Relaxed structures from a DFT study of the reaction O-H* + Hf(NEtMe)4 → O-Hf(NEtMe)3* + HNEtMe (first ligand exchange) on hydroxylated monoclinic HfO2(001), with 7.6 bridging OH per nm²

They can include metastable forms and reference structures, such as a clean host or a free molecule. Learned potentials proposed many of the starting structures, and made any amorphous part.

A slab (C9H39Hf33N3O72), relaxed in r2SCAN+rVV10 with the first 36 atoms held:
156
Lattice="10.179 0 0 0 10.3684 0 0 0 32.5" pbc="T T F"
H 3.292 1.962 6
H 8.381 1.962 6.001
H 3.289 7.146 6
H 8.379 7.145 6
O 3.831 1.323 6.473
O 8.92 1.323 6.473
O 3.829 6.508 6.472
O 8.919 6.507 6.472
H 0.565 0.193 6.641
H 5.654 0.192 6.641
H 0.564 5.377 6.64
H 5.653 5.374 6.643
O 4.339 3.886 6.775
O 9.429 3.885 6.775
O 4.34 9.069 6.774
O 9.429 9.069 6.774
O 1.188 0.791 7.1
O 6.277 0.791 7.099
O 1.187 5.975 7.099
O 6.276 5.973 7.1
Hf 2.993 4.966 7.691
Hf 8.083 4.966 7.691
Hf 2.994 10.15 7.691
Hf 8.083 10.15 7.691
Hf 5.069 2.405 7.925
Hf 10.159 2.406 7.925
Hf 5.069 7.59 7.924
Hf 10.158 7.59 7.924
O 1.733 3.438 8.218
O 6.823 3.437 8.218
O 1.733 8.621 8.218
O 6.823 8.621 8.218
O 3.591 1.225 9.029
O 8.681 1.225 9.029
O 3.591 6.409 9.028
O 8.681 6.409 9.028
O 4.036 3.888 9.317
O 9.12 3.887 9.32
O 4.034 9.071 9.307
O 9.124 9.069 9.307
O 0.818 1.64 9.827
O 5.902 1.649 9.834
O 0.816 6.821 9.831
O 5.904 6.829 9.842
Hf 2.464 2.77 10.201
Hf 7.543 2.781 10.21
Hf 2.462 7.952 10.195
Hf 7.555 7.956 10.202
Hf 4.697 0.219 10.648
Hf 9.786 0.221 10.649
Hf 4.715 5.395 10.667
Hf 9.786 5.402 10.657
O 1.296 4.255 10.949
O 1.289 9.436 10.941
O 6.389 9.447 10.935
O 6.397 4.264 10.969
O 3.131 1.326 11.586
O 8.215 1.333 11.596
O 3.134 6.511 11.601
O 8.221 6.51 11.604
O 3.625 3.838 11.887
O 8.713 3.852 11.903
O 3.615 9.026 11.86
O 8.711 9.018 11.868
O 0.359 0.914 12.515
O 5.451 0.902 12.525
O 0.372 6.093 12.526
O 5.449 6.075 12.56
Hf 2.048 4.94 12.814
Hf 2.046 10.137 12.806
Hf 7.144 10.132 12.808
Hf 7.174 4.962 12.877
Hf 4.273 7.589 13.248
Hf 4.307 2.397 13.274
Hf 9.358 2.4 13.276
Hf 9.362 7.566 13.273
O 0.864 3.497 13.618
O 5.981 3.498 13.632
O 0.851 8.692 13.638
O 5.935 8.688 13.6
O 2.733 1.267 14.142
O 7.788 1.285 14.165
O 2.692 6.462 14.178
O 7.811 6.494 14.188
O 3.162 9.125 14.415
O 8.25 9.134 14.409
O 3.173 3.936 14.455
O 8.302 3.978 14.53
O 10.103 1.675 15.2
O 5.009 1.762 15.271
O 10.099 6.93 15.274
O 4.937 6.967 15.257
Hf 1.616 2.752 15.511
Hf 1.669 7.94 15.506
Hf 6.749 7.915 15.505
Hf 6.796 2.772 15.552
Hf 3.769 5.391 15.747
Hf 3.752 0.218 15.76
Hf 8.829 0.181 15.77
Hf 8.919 5.421 16.035
O 5.551 4.414 16.284
O 0.503 9.588 16.305
O 5.563 9.574 16.322
O 0.482 4.218 16.405
H 6.189 5.1 16.631
O 2.413 1.293 16.695
O 7.488 1.254 16.704
O 2.342 6.369 16.748
O 7.292 6.388 16.671
H 1.119 10.221 16.731
H 6.192 10.196 16.746
O 8.018 8.948 16.941
O 2.927 3.827 17.047
O 2.932 8.979 16.956
O 7.951 3.807 17.085
H 8.542 8.274 17.386
H 3.555 8.382 17.381
H 8.476 3.143 17.541
H 3.478 3.158 17.467
H 0.042 2.031 17.818
H 1.091 7.76 18.127
Hf 1.381 4.927 18.208
N 9.791 6.222 18.323
H 5.114 3.917 18.691
C 0.215 7.51 18.723
H 9.727 8.375 18.66
C 0.18 2.019 18.908
H 4.469 6.845 18.926
H 7.163 7.161 18.895
H 8.704 0.636 19.102
H 0.958 1.261 19.094
H 8.312 4.939 19.097
N 0.656 3.337 19.311
H 2.902 7.588 19.286
C 8.824 5.853 19.398
H 8.264 2.3 19.47
N 2.909 5.495 19.516
C 9.06 1.557 19.57
C 3.575 6.781 19.576
C 5.094 4.237 19.735
H 5.71 5.133 19.801
C 7.789 6.916 19.752
H 0.547 7.469 19.773
H 8.242 7.832 20.134
H 3.125 3.533 20.191
C 3.672 4.479 20.24
H 5.575 3.46 20.335
H 9.386 5.621 20.316
H 7.15 6.53 20.549
H 9.203 1.357 20.633
H 3.925 7.001 20.596
C 0.684 3.45 20.765
H 1.162 4.384 21.067
H 1.244 2.622 21.228
H 9.855 3.446 21.196
H 3.726 4.751 21.308

A slab (C9H39Hf33N3O72), relaxed in r2SCAN+rVV10 with the first 36 atoms held:
156
Lattice="10.179 0 0 0 10.3684 0 0 0 32.5" pbc="T T F"
H 3.292 1.962 6
H 8.381 1.962 6.001
H 3.289 7.146 6
H 8.379 7.145 6
O 3.831 1.323 6.473
O 8.92 1.323 6.473
O 3.829 6.508 6.472
O 8.919 6.507 6.472
H 0.565 0.193 6.641
H 5.654 0.192 6.641
H 0.564 5.377 6.64
H 5.653 5.374 6.643
O 4.339 3.886 6.775
O 9.429 3.885 6.775
O 4.34 9.069 6.774
O 9.429 9.069 6.774
O 1.188 0.791 7.1
O 6.277 0.791 7.099
O 1.187 5.975 7.099
O 6.276 5.973 7.1
Hf 2.993 4.966 7.691
Hf 8.083 4.966 7.691
Hf 2.994 10.15 7.691
Hf 8.083 10.15 7.691
Hf 5.069 2.405 7.925
Hf 10.159 2.406 7.925
Hf 5.069 7.59 7.924
Hf 10.158 7.59 7.924
O 1.733 3.438 8.218
O 6.823 3.437 8.218
O 1.733 8.621 8.218
O 6.823 8.621 8.218
O 3.591 1.225 9.029
O 8.681 1.225 9.029
O 3.591 6.409 9.028
O 8.681 6.409 9.028
O 4.036 3.888 9.317
O 9.12 3.887 9.321
O 4.034 9.071 9.307
O 9.124 9.07 9.308
O 0.819 1.639 9.826
O 5.903 1.649 9.833
O 0.816 6.821 9.831
O 5.904 6.828 9.841
Hf 2.463 2.769 10.202
Hf 7.544 2.78 10.211
Hf 2.463 7.952 10.195
Hf 7.555 7.956 10.202
Hf 4.698 0.219 10.648
Hf 9.786 0.22 10.65
Hf 4.715 5.395 10.668
Hf 9.788 5.403 10.658
O 1.288 9.434 10.942
O 6.388 9.447 10.935
O 1.296 4.254 10.95
O 6.396 4.262 10.971
O 3.13 1.326 11.586
O 8.216 1.333 11.596
O 3.134 6.511 11.601
O 8.222 6.509 11.603
O 3.625 3.838 11.888
O 8.712 3.852 11.905
O 3.615 9.027 11.859
O 8.71 9.017 11.869
O 0.359 0.914 12.515
O 5.453 0.905 12.524
O 0.372 6.092 12.528
O 5.45 6.076 12.558
Hf 2.049 4.94 12.816
Hf 2.045 10.136 12.806
Hf 7.145 10.132 12.809
Hf 7.174 4.963 12.879
Hf 4.274 7.59 13.247
Hf 4.307 2.397 13.273
Hf 9.359 2.401 13.277
Hf 9.36 7.565 13.274
O 0.866 3.497 13.619
O 5.978 3.504 13.637
O 0.848 8.692 13.642
O 5.933 8.692 13.603
O 2.734 1.266 14.141
O 7.789 1.286 14.165
O 2.693 6.463 14.177
O 7.806 6.498 14.183
O 3.161 9.124 14.413
O 8.251 9.134 14.41
O 3.175 3.937 14.457
O 8.302 3.978 14.533
O 10.108 1.673 15.199
O 5.01 1.759 15.268
O 10.094 6.926 15.285
O 4.94 6.967 15.257
Hf 1.624 2.747 15.511
Hf 1.667 7.937 15.505
Hf 6.753 7.911 15.505
Hf 6.79 2.774 15.552
Hf 3.769 5.395 15.748
Hf 3.755 0.214 15.758
Hf 8.829 0.183 15.769
Hf 8.925 5.41 16.051
O 5.546 4.409 16.306
O 0.497 9.584 16.313
O 5.563 9.572 16.324
O 0.495 4.206 16.412
H 6.188 5.096 16.643
O 2.421 1.294 16.695
O 7.487 1.253 16.705
O 2.333 6.369 16.744
O 7.294 6.381 16.666
H 1.116 10.215 16.737
H 6.191 10.192 16.75
O 8.015 8.951 16.943
O 2.925 8.978 16.952
O 2.952 3.837 17.053
O 7.952 3.79 17.084
H 8.565 8.293 17.379
H 3.543 8.38 17.384
H 8.462 3.105 17.527
H 3.524 3.179 17.463
H 0.027 2.048 17.808
H 0.867 7.819 18.088
Hf 1.399 4.905 18.211
N 9.758 6.126 18.334
H 4.418 6.918 18.84
C 0.095 7.442 18.755
H 9.508 8.222 18.826
C 0.218 1.994 18.888
H 7.141 6.92 18.895
H 0.973 1.2 19.012
H 8.694 0.678 19.117
H 8.403 4.717 19.103
H 2.817 7.621 19.178
N 0.768 3.277 19.308
H 4.788 4.565 19.328
C 8.833 5.665 19.414
N 2.927 5.548 19.495
C 3.529 6.863 19.505
C 9.113 1.564 19.599
H 8.349 2.346 19.564
H 3.432 3.548 19.815
C 7.703 6.623 19.78
H 0.536 7.385 19.763
C 3.877 4.539 19.958
H 9.419 5.467 20.326
H 8.058 7.518 20.295
H 7.022 6.109 20.462
H 3.877 7.164 20.501
H 9.297 1.319 20.645
C 0.953 3.304 20.755
H 1.563 2.456 21.103
H 1.451 4.226 21.054
H 10.176 3.263 21.29
C 4.302 4.664 21.42
H 4.852 5.587 21.607
H 4.954 3.832 21.693
H 3.433 4.65 22.08

A slab (C9H39Hf33N3O72), relaxed in r2SCAN+rVV10 with the first 36 atoms held:
156
Lattice="10.179 0 0 0 10.3684 0 0 0 32.5" pbc="T T F"
H 3.292 1.962 6
H 8.381 1.962 6.001
H 3.289 7.146 6
H 8.379 7.145 6
O 3.831 1.323 6.473
O 8.92 1.324 6.473
O 3.829 6.508 6.472
O 8.919 6.507 6.472
H 0.565 0.193 6.641
H 5.654 0.192 6.641
H 0.564 5.377 6.64
H 5.653 5.374 6.643
O 4.339 3.886 6.775
O 9.429 3.885 6.775
O 4.34 9.07 6.774
O 9.429 9.07 6.774
O 1.188 0.791 7.1
O 6.277 0.791 7.099
O 1.187 5.975 7.099
O 6.276 5.973 7.1
Hf 2.993 4.966 7.691
Hf 8.083 4.966 7.691
Hf 2.994 10.15 7.691
Hf 8.083 10.15 7.691
Hf 5.069 2.406 7.925
Hf 10.158 2.406 7.924
Hf 5.069 7.59 7.924
Hf 10.158 7.59 7.924
O 1.733 3.438 8.218
O 6.823 3.437 8.218
O 1.733 8.621 8.218
O 6.823 8.621 8.218
O 3.591 1.225 9.029
O 8.681 1.225 9.029
O 3.592 6.409 9.028
O 8.681 6.409 9.028
O 4.031 3.887 9.319
O 9.127 3.888 9.315
O 4.034 9.07 9.309
O 9.124 9.071 9.306
O 0.812 1.649 9.834
O 5.906 1.643 9.831
O 0.814 6.83 9.843
O 5.904 6.825 9.832
Hf 2.454 2.781 10.21
Hf 7.554 2.77 10.201
Hf 2.467 7.955 10.203
Hf 7.552 7.952 10.195
Hf 9.787 0.218 10.647
Hf 4.695 0.221 10.651
Hf 4.698 5.402 10.656
Hf 9.805 5.395 10.668
O 6.391 4.262 10.941
O 1.3 9.446 10.936
O 6.38 9.437 10.939
O 1.308 4.265 10.968
O 3.125 1.334 11.596
O 8.22 1.325 11.586
O 3.131 6.508 11.605
O 8.224 6.512 11.602
O 8.715 3.835 11.881
O 3.623 3.855 11.9
O 3.62 9.013 11.873
O 8.706 9.026 11.86
O 0.365 0.9 12.523
O 5.442 0.905 12.521
O 5.459 6.085 12.528
O 0.355 6.073 12.564
Hf 7.144 4.946 12.809
Hf 2.056 10.126 12.808
Hf 7.13 10.129 12.805
Hf 2.084 4.966 12.881
Hf 4.271 2.409 13.271
Hf 9.393 2.393 13.266
Hf 4.268 7.556 13.28
Hf 9.366 7.594 13.252
O 0.89 3.494 13.624
O 5.966 3.491 13.596
O 0.85 8.692 13.607
O 5.941 8.674 13.631
O 7.821 1.264 14.137
O 2.698 1.282 14.162
O 2.701 6.501 14.186
O 7.784 6.467 14.182
O 8.272 3.944 14.447
O 3.178 9.123 14.424
O 8.246 9.122 14.413
O 3.21 3.978 14.528
O 5.011 1.705 15.19
O 10.092 1.755 15.268
O 5.001 6.912 15.291
O 10.029 6.98 15.266
Hf 1.692 2.778 15.538
Hf 6.723 2.752 15.493
Hf 1.675 7.9 15.513
Hf 6.746 7.936 15.509
Hf 3.744 0.205 15.745
Hf 8.857 5.405 15.745
Hf 8.83 0.21 15.759
Hf 3.841 5.395 16.084
O 0.46 4.423 16.277
O 0.451 9.582 16.34
O 5.606 9.623 16.258
O 5.611 4.203 16.393
H 1.106 5.111 16.615
H 1.097 10.265 16.629
O 2.391 1.254 16.709
O 7.496 1.299 16.694
O 2.202 6.381 16.693
H 6.222 10.261 16.68
O 7.413 6.374 16.758
O 2.937 8.972 16.886
O 8.076 3.832 17.036
O 7.997 8.981 16.957
O 2.835 3.775 17.066
H 8.636 3.155 17.431
H 8.62 8.389 17.387
H 3.258 3.079 17.576
H 4.942 2.259 17.712
H 5.191 7.929 17.738
H 2.658 9.04 17.801
Hf 6.543 4.88 18.208
H 9.899 7.028 18.179
N 4.633 5.952 18.321
C 4.808 7.385 18.596
H 5.727 1.125 18.799
C 5.198 2.086 18.759
H 3.844 7.837 18.848
H 2.689 5.823 19.119
H 3.632 4.346 19.241
C 9.75 7.347 19.219
H 4.257 1.968 19.327
N 5.989 3.189 19.273
C 3.689 5.426 19.344
H 7.617 7.571 19.26
H 9.871 8.433 19.264
H 5.473 7.571 19.449
N 8.016 5.546 19.517
H 9.991 4.74 19.595
C 8.369 6.938 19.739
H 0.383 6.901 19.796
H 8.691 3.604 19.937
C 9.005 4.64 20.072
H 7.904 1.626 20.458
C 6.229 2.993 20.701
C 4.062 5.753 20.786
H 8.327 7.174 20.817
H 6.398 0.82 20.891
H 5.098 5.481 21.003
H 3.934 6.81 21.024
C 6.995 1.718 21.057
H 6.77 3.86 21.084
H 5.261 2.975 21.231
H 9.149 4.798 21.153
H 3.419 5.185 21.463
H 7.278 1.733 22.111

A slab (C9H39Hf33N3O72), relaxed in r2SCAN+rVV10 with the first 36 atoms held:
156
Lattice="10.179 0 0 0 10.3684 0 0 0 32.5" pbc="T T F"
H 3.292 1.962 6
H 8.381 1.962 6.001
H 3.289 7.146 6
H 8.379 7.145 6
O 3.831 1.323 6.473
O 8.92 1.324 6.473
O 3.829 6.508 6.472
O 8.919 6.507 6.472
H 0.565 0.193 6.641
H 5.654 0.192 6.641
H 0.564 5.377 6.64
H 5.653 5.374 6.643
O 4.339 3.886 6.775
O 9.429 3.885 6.775
O 4.34 9.07 6.774
O 9.429 9.07 6.774
O 1.188 0.791 7.1
O 6.277 0.791 7.099
O 1.187 5.975 7.099
O 6.276 5.973 7.1
Hf 2.993 4.966 7.691
Hf 8.083 4.966 7.691
Hf 2.994 10.15 7.691
Hf 8.083 10.15 7.691
Hf 5.069 2.406 7.925
Hf 10.158 2.406 7.924
Hf 5.069 7.59 7.924
Hf 10.158 7.59 7.924
O 1.733 3.438 8.218
O 6.823 3.437 8.218
O 1.733 8.621 8.218
O 6.823 8.621 8.218
O 3.591 1.225 9.029
O 8.681 1.225 9.029
O 3.592 6.409 9.028
O 8.681 6.409 9.028
O 4.031 3.887 9.32
O 9.125 3.888 9.313
O 4.033 9.072 9.311
O 9.125 9.069 9.309
O 0.816 1.642 9.828
O 5.904 1.648 9.834
O 0.818 6.821 9.83
O 5.901 6.831 9.84
Hf 2.458 2.773 10.205
Hf 7.552 2.775 10.205
Hf 2.462 7.954 10.2
Hf 7.553 7.956 10.202
Hf 4.7 0.222 10.651
Hf 9.791 0.216 10.651
Hf 4.702 5.401 10.662
Hf 9.79 5.401 10.656
O 6.39 4.263 10.945
O 1.298 9.438 10.943
O 6.391 9.45 10.935
O 1.297 4.256 10.96
O 3.13 1.331 11.588
O 8.222 1.327 11.597
O 3.127 6.516 11.606
O 8.223 6.511 11.595
O 3.616 3.845 11.901
O 8.713 3.84 11.88
O 3.626 9.028 11.875
O 8.713 9.023 11.875
O 0.375 0.911 12.513
O 5.445 0.9 12.535
O 0.373 6.099 12.529
O 5.445 6.077 12.542
Hf 7.149 4.946 12.832
Hf 2.055 4.954 12.831
Hf 2.066 10.141 12.816
Hf 7.137 10.124 12.815
Hf 4.281 2.395 13.283
Hf 9.372 2.382 13.264
Hf 4.293 7.594 13.267
Hf 9.364 7.574 13.272
O 0.853 3.52 13.632
O 5.951 3.505 13.618
O 0.859 8.705 13.635
O 5.965 8.665 13.598
O 2.732 1.252 14.151
O 7.786 1.271 14.163
O 2.717 6.471 14.198
O 7.813 6.455 14.165
O 8.271 3.925 14.446
O 3.183 9.121 14.449
O 8.26 9.118 14.436
O 3.167 3.946 14.496
O 10.088 1.702 15.223
O 4.994 1.787 15.278
O 5.007 6.941 15.263
O 10.102 6.951 15.256
Hf 6.781 2.756 15.534
Hf 6.79 7.917 15.547
Hf 1.658 7.973 15.496
Hf 1.541 2.89 15.594
Hf 8.81 0.205 15.783
Hf 3.72 0.271 15.778
Hf 8.916 5.333 15.82
Hf 3.806 5.403 15.769
O 5.585 4.4 16.274
O 0.455 9.597 16.339
O 5.57 9.601 16.261
O 0.392 4.312 16.365
O 7.484 1.292 16.723
O 2.403 1.392 16.723
O 2.357 6.436 16.738
O 7.531 6.466 16.718
H 6.177 10.205 16.734
H 1.086 10.275 16.66
H 6.19 4.994 16.767
O 2.892 9.032 16.926
O 7.942 3.841 17.034
O 7.992 9.027 17.005
O 2.888 3.961 17.128
H 8.534 8.36 17.435
H 3.404 3.235 17.5
H 8.513 3.201 17.467
H 2.588 9.011 17.841
H 0.923 2.581 18.435
H 9.963 6.845 18.37
H 4.257 7.801 18.381
H 5.099 3.024 18.502
H 5.886 7.122 18.478
Hf 2.33 5.602 18.628
H 10.172 8.564 18.714
N 4.341 5.769 18.983
C 4.896 7.125 18.953
C 0.127 7.558 19.137
H 6.291 5.033 19.156
C 0.867 2.831 19.494
C 4.966 3.39 19.524
N 1.496 7.272 19.52
C 5.306 4.868 19.616
N 1.519 4.091 19.748
H 2.98 9.686 19.739
H 9.984 2.83 19.782
H 3.942 3.187 19.85
H 1.355 2.012 20.046
H 5.022 7.536 19.965
H 9.606 7.456 19.982
H 1.249 9.976 19.986
H 5.648 2.815 20.153
C 2.14 9.517 20.42
H 5.416 5.151 20.676
C 1.931 8.026 20.679
H 2.87 7.597 21.045
C 1.608 4.402 21.17
H 2.305 5.243 21.309
H 10.016 5.624 21.328
H 2.364 10.049 21.348
H 1.197 7.908 21.496
H 2.068 3.552 21.701
H 9.752 3.935 21.776
C 0.281 4.763 21.83
H 0.426 5.01 22.884

A slab (C9H39Hf33N3O72), relaxed in r2SCAN+rVV10 with the first 36 atoms held:
156
Lattice="10.179 0 0 0 10.3684 0 0 0 32.5" pbc="T T F"
H 3.292 1.962 6
H 8.381 1.962 6.001
H 3.289 7.146 6
H 8.379 7.145 6
O 3.831 1.323 6.473
O 8.92 1.324 6.473
O 3.829 6.508 6.472
O 8.919 6.507 6.472
H 0.565 0.193 6.641
H 5.654 0.192 6.641
H 0.564 5.377 6.64
H 5.653 5.374 6.643
O 4.339 3.886 6.775
O 9.429 3.885 6.775
O 4.34 9.07 6.774
O 9.429 9.07 6.774
O 1.188 0.791 7.1
O 6.277 0.791 7.099
O 1.187 5.975 7.099
O 6.276 5.973 7.1
Hf 2.993 4.966 7.691
Hf 8.083 4.966 7.691
Hf 2.994 10.15 7.691
Hf 8.083 10.15 7.691
Hf 5.069 2.406 7.925
Hf 10.158 2.406 7.924
Hf 5.069 7.59 7.924
Hf 10.158 7.59 7.924
O 1.733 3.438 8.218
O 6.823 3.437 8.218
O 1.733 8.621 8.218
O 6.823 8.621 8.218
O 3.591 1.225 9.029
O 8.681 1.225 9.029
O 3.592 6.409 9.028
O 8.681 6.409 9.028
O 4.031 3.887 9.321
O 9.125 3.887 9.313
O 4.033 9.072 9.312
O 9.125 9.069 9.309
O 0.817 1.641 9.827
O 5.905 1.648 9.834
O 0.819 6.82 9.829
O 5.902 6.83 9.84
Hf 2.458 2.773 10.205
Hf 7.552 2.775 10.204
Hf 2.462 7.955 10.2
Hf 7.553 7.956 10.202
Hf 4.7 0.223 10.651
Hf 9.792 0.216 10.651
Hf 4.701 5.402 10.662
Hf 9.79 5.402 10.655
O 6.389 4.262 10.946
O 1.297 9.437 10.944
O 6.391 9.451 10.935
O 1.296 4.255 10.961
O 3.13 1.332 11.589
O 8.222 1.327 11.597
O 3.127 6.516 11.608
O 8.224 6.511 11.594
O 3.615 3.846 11.904
O 8.713 3.84 11.879
O 3.626 9.029 11.878
O 8.713 9.023 11.874
O 0.376 0.912 12.512
O 5.447 0.903 12.535
O 0.375 6.101 12.527
O 5.446 6.08 12.54
Hf 7.149 4.947 12.83
Hf 2.053 4.954 12.832
Hf 2.066 10.141 12.818
Hf 7.137 10.124 12.814
Hf 4.28 2.395 13.285
Hf 9.372 2.382 13.265
Hf 4.291 7.593 13.267
Hf 9.368 7.576 13.271
O 0.85 3.522 13.634
O 5.946 3.511 13.623
O 0.86 8.709 13.64
O 5.964 8.666 13.596
O 2.734 1.249 14.152
O 7.785 1.272 14.164
O 2.714 6.469 14.202
O 7.816 6.456 14.161
O 8.27 3.925 14.444
O 8.261 9.119 14.435
O 3.163 3.943 14.501
O 3.183 9.119 14.457
O 10.09 1.699 15.222
O 4.994 1.786 15.279
O 5.01 6.934 15.257
O 10.111 6.946 15.251
Hf 6.779 2.759 15.535
Hf 6.789 7.919 15.539
Hf 1.661 7.975 15.503
Hf 1.538 2.895 15.599
Hf 8.807 0.207 15.783
Hf 3.717 0.275 15.782
Hf 8.919 5.335 15.814
Hf 3.803 5.403 15.769
O 5.577 4.396 16.287
O 0.449 9.592 16.346
O 5.565 9.601 16.253
O 0.391 4.313 16.365
O 7.487 1.299 16.723
O 2.405 1.403 16.725
O 7.543 6.473 16.71
H 6.171 10.194 16.739
H 1.079 10.265 16.676
H 6.186 4.981 16.784
O 2.38 6.451 16.754
O 2.888 9.043 16.94
O 7.939 3.849 17.033
O 7.973 9.034 17.001
O 2.886 3.981 17.147
H 8.493 8.355 17.44
H 8.51 3.207 17.464
H 3.416 3.262 17.512
H 2.604 8.989 17.86
H 10.158 6.505 18.156
H 5.936 7.012 18.312
H 4.349 7.799 18.339
H 1.195 2.497 18.491
H 5.099 3.031 18.549
H 10.021 8.24 18.475
Hf 2.358 5.637 18.661
C 4.997 7.101 18.873
C 0.079 7.272 18.943
N 4.367 5.786 19.017
H 6.306 5.024 19.2
C 0.976 2.82 19.508
N 1.416 7.277 19.512
H 10.062 2.825 19.636
C 4.964 3.399 19.57
C 5.318 4.874 19.659
H 9.474 7.047 19.681
N 1.581 4.103 19.775
H 5.247 7.538 19.849
H 3.937 3.207 19.89
H 1.375 2.047 20.183
H 5.638 2.819 20.204
H 1.005 9.106 20.448
H 3.467 8.911 20.48
H 5.429 5.162 20.717
C 1.46 8.129 20.682
C 1.587 4.431 21.196
C 2.866 8.353 21.201
H 9.872 5.468 21.267
H 2.197 5.333 21.351
H 3.373 7.404 21.393
H 0.835 7.7 21.486
H 2.098 3.628 21.753
H 9.769 3.774 21.756
C 0.209 4.671 21.805
H 2.843 8.92 22.133
H 0.295 4.961 22.854
